Relaxed structures: I4/mmm TiAl3(001) on I4/mcm Cr5B3(001)

2 cells of TiAl3(001) on 1 of Cr5B3(001), with [1-10] along [100]; the film is strained by +0.1% and +0.1% in the plane and +0.0% along its normal. The learned potential PET-MAD placed the film on the substrate, for up to three pairs of terminations. DFT then relaxed up to 6 Å on each side of the interface, with the rest of the substrate held and the rest of the film rigid, and the same atoms of each slab alone.

The interface (18 Al, 18 B, 30 Cr and 6 Ti atoms), relaxed in r2SCAN+rVV10:
72
Lattice="5.4044 0 0 0 5.4044 0 0 0 40.32" pbc="T T F"
B 0.003 0.001 7.23
B 2.703 2.704 7.23
Cr 1.73 0.974 7.831
Cr 4.429 1.729 7.832
Cr 0.973 3.678 7.833
Cr 3.675 4.433 7.832
B 3.327 0.625 9.246
B 0.624 2.077 9.244
B 4.779 3.327 9.245
B 2.077 4.78 9.246
Cr 0 0.001 9.389
Cr 2.701 2.703 9.389
Cr 1.777 0.927 10.74
Cr 4.479 1.778 10.74
Cr 0.924 3.628 10.74
Cr 3.628 4.48 10.74
B 0 0 11.761
B 2.702 2.702 11.761
Cr 3.629 0.926 12.781
Cr 0.926 1.776 12.781
Cr 4.478 3.629 12.781
Cr 1.776 4.478 12.781
Cr 0 0 14.22
B 2.064 0.638 14.22
B 4.766 2.064 14.22
Cr 2.702 2.702 14.22
B 0.638 3.34 14.22
B 3.34 4.766 14.22
Cr 3.629 0.926 15.659
Cr 0.926 1.776 15.659
Cr 4.478 3.629 15.659
Cr 1.776 4.478 15.659
B 0 0 16.696
B 2.702 2.702 16.696
Cr 1.78 0.922 17.702
Cr 4.483 1.781 17.686
Cr 0.921 3.623 17.686
Cr 3.624 4.482 17.702
Cr 0 0 19.15
Cr 2.702 2.702 19.149
B 3.314 0.612 19.176
B 0.62 2.082 19.161
B 4.784 3.323 19.161
B 2.09 4.792 19.176
Cr 4.413 1.711 20.491
Cr 0.991 3.693 20.491
Cr 1.701 1.001 20.558
Cr 3.703 4.403 20.558
Al 0 0 22.288
Al 2.701 2.702 22.288
Al 5.404 2.702 22.522
Al 2.702 0 22.575
Ti 1.37 1.331 24.513
Ti 4.033 4.073 24.513
Al 4.069 1.367 24.573
Al 1.334 4.036 24.573
Al 2.701 0 26.655
Al 5.404 0 26.66
Al 2.701 2.702 26.66
Al 5.404 2.702 26.669
Al 1.348 1.351 28.842
Ti 4.053 1.351 28.779
Ti 1.351 4.053 28.779
Al 4.051 4.053 28.842
Al 2.697 0.001 30.978
Al 5.403 0.001 30.978
Al 2.701 2.703 30.978
Al 5.399 2.704 30.978
Ti 1.346 1.352 33.023
Ti 4.048 4.054 33.023
Al 4.047 1.352 33.129
Al 1.345 4.054 33.129

The strained slab of I4/mmm TiAl3(001) alone (18 Al and 6 Ti atoms), relaxed in r2SCAN+rVV10:
24
Lattice="5.4044 0 0 0 5.4044 0 0 0 24" pbc="T T F"
Al 2.7 2.7 6.714
Al 5.402 2.701 6.714
Al 2.7 5.403 6.714
Al 5.402 5.403 6.714
Ti 1.349 1.349 8.698
Ti 4.051 4.051 8.698
Al 4.051 1.349 8.816
Al 1.349 4.051 8.816
Al 2.7 2.7 10.857
Al 5.402 2.701 10.857
Al 2.7 5.403 10.857
Al 5.402 5.402 10.857
Al 1.347 1.35 13.025
Ti 4.051 1.349 12.962
Ti 1.349 4.051 12.962
Al 4.049 4.052 13.025
Al 2.695 0 15.162
Al 2.699 2.702 15.162
Al 5.398 2.702 15.162
Al 5.401 5.404 15.162
Ti 1.344 1.351 17.206
Ti 4.046 4.053 17.206
Al 4.045 1.35 17.312
Al 1.343 4.052 17.312

The interface (18 Al, 18 B, 30 Cr and 6 Ti atoms), relaxed in r2SCAN+rVV10:
72
Lattice="5.4044 0 0 0 5.4044 0 0 0 40.32" pbc="T T F"
B 0.003 0.001 7.247
B 2.703 2.704 7.246
Cr 1.73 0.974 7.848
Cr 4.429 1.729 7.848
Cr 0.973 3.678 7.85
Cr 3.675 4.433 7.848
B 3.327 0.625 9.262
B 0.624 2.077 9.261
B 4.779 3.327 9.261
B 2.077 4.78 9.262
Cr 0 0.001 9.405
Cr 2.701 2.703 9.405
Cr 1.777 0.927 10.757
Cr 4.479 1.778 10.756
Cr 0.924 3.628 10.756
Cr 3.628 4.48 10.756
B 0 0 11.777
B 2.702 2.702 11.777
Cr 3.629 0.926 12.797
Cr 0.926 1.776 12.797
Cr 4.478 3.629 12.797
Cr 1.776 4.478 12.797
Cr 0 0 14.236
B 2.064 0.638 14.236
B 4.766 2.064 14.236
Cr 2.702 2.702 14.236
B 0.638 3.34 14.236
B 3.34 4.766 14.236
Cr 3.629 0.926 15.675
Cr 0.926 1.776 15.675
Cr 4.478 3.629 15.675
Cr 1.776 4.478 15.675
B -0.001 0 16.709
B 2.702 2.703 16.709
Cr 1.776 0.926 17.713
Cr 4.479 1.778 17.712
Cr 0.924 3.628 17.712
Cr 3.626 4.481 17.712
Cr 5.403 0 19.187
B 3.319 0.621 19.182
B 0.618 2.084 19.181
Cr 2.702 2.703 19.187
B 4.785 3.322 19.183
B 2.081 4.788 19.182
Cr 4.427 1.723 20.55
Cr 3.676 4.43 20.544
Cr 1.72 0.983 20.556
Cr 0.98 3.681 20.551
Ti 2.734 2.69 22.443
Ti 0.008 5.37 22.443
Al 0.034 2.665 22.661
Al 2.709 5.392 22.662
Al 1.359 1.339 24.705
Al 4.06 1.315 24.702
Al 1.383 4.043 24.703
Al 4.087 4.016 24.7
Ti 0.02 2.678 26.826
Al 2.723 2.679 26.805
Al 0.019 5.38 26.805
Ti 2.722 5.381 26.826
Al 1.37 1.328 28.945
Al 4.074 1.328 28.943
Al 1.372 4.03 28.943
Al 4.072 4.03 28.945
Al 0.017 2.679 31.03
Al 2.72 5.381 31.03
Ti 2.721 2.678 31.09
Ti 0.019 5.38 31.09
Al 1.369 1.329 33.125
Al 4.071 1.331 33.127
Al 1.369 4.033 33.127
Al 4.071 4.031 33.125

The strained slab of I4/mmm TiAl3(001) alone (18 Al and 6 Ti atoms), relaxed in r2SCAN+rVV10:
24
Lattice="5.4044 0 0 0 5.4044 0 0 0 24" pbc="T T F"
Al 0.019 2.686 6.688
Al 2.706 5.394 6.689
Ti 2.723 2.692 6.773
Ti 0.002 5.387 6.773
Al 1.363 1.338 8.862
Al 4.065 1.338 8.857
Al 1.363 4.04 8.857
Al 4.065 4.04 8.861
Ti 0.012 2.689 11.025
Al 2.715 2.69 10.961
Al 0.011 5.391 10.961
Ti 2.713 5.391 11.025
Al 1.362 1.339 13.131
Al 4.066 1.338 13.129
Al 1.364 4.04 13.129
Al 4.064 4.041 13.131
Al 0.01 2.689 15.216
Al 2.712 5.391 15.216
Ti 2.714 2.688 15.275
Ti 0.011 5.39 15.275
Al 1.361 1.339 17.31
Al 4.063 1.341 17.313
Al 1.361 4.043 17.313
Al 4.064 4.041 17.31

The interface (18 Al, 18 B, 30 Cr and 6 Ti atoms), relaxed in r2SCAN+rVV10:
72
Lattice="5.4044 0 0 0 5.4044 0 0 0 40.32" pbc="T T F"
Cr 3.63 0.932 7.404
Cr 0.933 1.769 7.404
Cr 4.473 3.633 7.403
Cr 1.768 4.48 7.402
Cr 0.002 0.001 8.678
Cr 2.704 2.705 8.678
B 2.075 0.63 8.761
B 4.777 2.074 8.757
B 0.629 3.33 8.756
B 3.332 4.778 8.757
Cr 3.632 0.93 10.223
Cr 0.93 1.774 10.223
Cr 4.476 3.632 10.222
Cr 1.774 4.475 10.222
B 0.002 0 11.236
B 2.703 2.703 11.237
Cr 1.776 0.926 12.248
Cr 4.478 1.776 12.248
Cr 0.926 3.629 12.248
Cr 3.629 4.478 12.248
Cr 0 0 13.687
B 3.34 0.638 13.687
B 0.638 2.064 13.687
Cr 2.702 2.702 13.687
B 4.766 3.34 13.687
B 2.064 4.766 13.687
Cr 1.776 0.926 15.126
Cr 4.478 1.776 15.126
Cr 0.926 3.629 15.126
Cr 3.629 4.478 15.126
B 0 0 16.146
B 2.702 2.702 16.146
Cr 3.625 0.923 17.168
Cr 0.916 1.786 17.162
Cr 4.488 3.619 17.162
Cr 1.779 4.482 17.168
Cr 0 0 18.615
B 2.063 0.639 18.619
B 4.764 2.062 18.626
Cr 2.702 2.702 18.615
B 0.64 3.342 18.626
B 3.341 4.765 18.619
Cr 0.919 1.783 20.017
Cr 4.485 3.621 20.017
Cr 3.625 0.923 20.066
Cr 1.778 4.481 20.066
B 0 0 20.896
B 2.702 2.702 20.896
Al 1.758 0.944 22.17
Al 3.646 4.46 22.17
Ti 4.433 1.731 22.277
Ti 0.971 3.673 22.277
Al 2.701 2.701 24.486
Al 5.403 5.403 24.486
Al 5.403 2.701 24.618
Al 2.701 5.403 24.568
Ti 1.364 1.335 26.635
Al 4.062 1.36 26.634
Al 1.34 4.042 26.635
Ti 4.038 4.066 26.635
Al 2.702 2.701 28.757
Al 5.402 2.701 28.759
Al 0 5.403 28.757
Al 2.7 5.404 28.759
Al 1.347 1.35 30.844
Al 4.05 4.052 30.844
Ti 4.051 1.349 30.903
Ti 1.349 4.051 30.903
Al 2.699 0 32.938
Al 5.401 0.002 32.941
Al 2.699 2.704 32.941
Al 5.402 2.702 32.938
